Relaxed structures: In0.1875Ga0.8125As0.5625Sb0.4375/In0.875Al0.125As0.1875P0.8125 on InP(001)

Each layer is strained to the substrate's lattice, and an alloy is one quasirandom cell.

A superlattice of the two layers (Al2As18Ga20In26P19Sb11), relaxed in r2SCAN:
96
Lattice="8.3226 0 0 0 8.3226 0 0 0 35.4475" pbc="T T T"
Ga 4.226 0.035 0.792
Ga 4.173 4.15 0.795
Ga 8.312 4.212 0.815
In 8.25 8.268 0.767
As 2.092 4.16 2.174
As 6.229 4.163 2.172
As 6.157 0.026 2.31
Sb 2.153 0.014 2.365
Ga 6.269 2.156 3.648
Ga 6.191 6.202 3.559
Ga 2.022 2.253 3.735
Ga 2.13 6.083 3.684
As 8.288 2.27 5.082
Sb 8.282 6.129 5.099
Sb 4.205 6.172 5.245
Sb 4.167 2.144 5.256
In 8.295 0.137 6.55
Ga 4.183 8.309 6.722
Ga 8.273 4.1 6.753
Ga 4.19 4.165 6.898
As 2.046 4.191 8.144
As 6.26 4.116 8.241
Sb 6.21 0.027 8.347
Sb 2.108 8.25 8.256
Ga 1.997 6.083 9.701
Ga 6.315 6.084 9.696
In 2.114 2.19 9.823
Ga 6.224 2.222 9.806
As 8.308 6.068 11.116
As 8.22 2.218 11.206
Sb 4.17 6.179 11.226
As 4.278 2.159 11.312
In 8.228 8.286 12.518
Ga 4.281 0.1 12.649
Ga 8.298 4.158 12.688
Ga 4.183 4.082 12.816
Sb 2.138 0.034 14.126
As 2.043 4.11 14.107
As 6.279 4.147 14.135
As 6.203 0.022 14.161
Ga 2.1 6.132 15.5
Ga 6.228 6.233 15.461
Ga 6.327 2.101 15.566
Ga 1.971 2.172 15.643
Sb 4.176 6.205 17.046
Sb 8.315 6.232 17.002
Sb 4.169 2.109 17.068
As 8.292 2.105 17.055
In 8.288 0.071 18.708
In 8.313 4.106 18.753
In 4.196 8.308 18.823
In 4.171 4.168 18.877
P 2.052 4.169 20.272
P 6.274 4.159 20.268
As 2.042 8.309 20.303
P 6.281 8.317 20.283
In 6.237 2.095 21.728
In 2.094 2.133 21.781
In 2.035 6.18 21.845
In 6.287 6.216 21.757
P 4.184 2.095 23.205
P 4.197 6.229 23.217
As 8.307 2.196 23.311
P 8.282 6.123 23.354
In 4.236 0.013 24.654
In 4.197 4.151 24.699
In 8.261 8.301 24.699
Al 8.295 4.184 24.752
P 1.99 4.169 26.037
P 6.34 4.066 26.137
As 2.096 8.314 26.126
P 6.24 0.1 26.23
Al 6.267 2.109 27.542
In 6.264 6.217 27.547
In 2.059 2.141 27.578
In 2.064 6.18 27.593
P 4.279 2.111 28.886
P 8.207 2.101 28.952
P 4.178 6.222 28.985
P 8.311 6.229 29.049
In 4.224 0.024 30.383
In 8.263 0.026 30.449
In 4.187 4.145 30.423
In 8.302 4.141 30.497
As 2.104 0.006 31.92
P 2.118 4.152 31.902
P 6.209 4.169 31.93
P 6.221 8.314 31.964
In 2.152 2.129 33.429
In 6.182 2.105 33.383
In 2.125 6.189 33.443
In 6.199 6.213 33.426
As 8.312 2.191 34.875
P 8.312 6.122 34.851
P 4.186 2.094 34.963
P 4.176 6.245 34.99
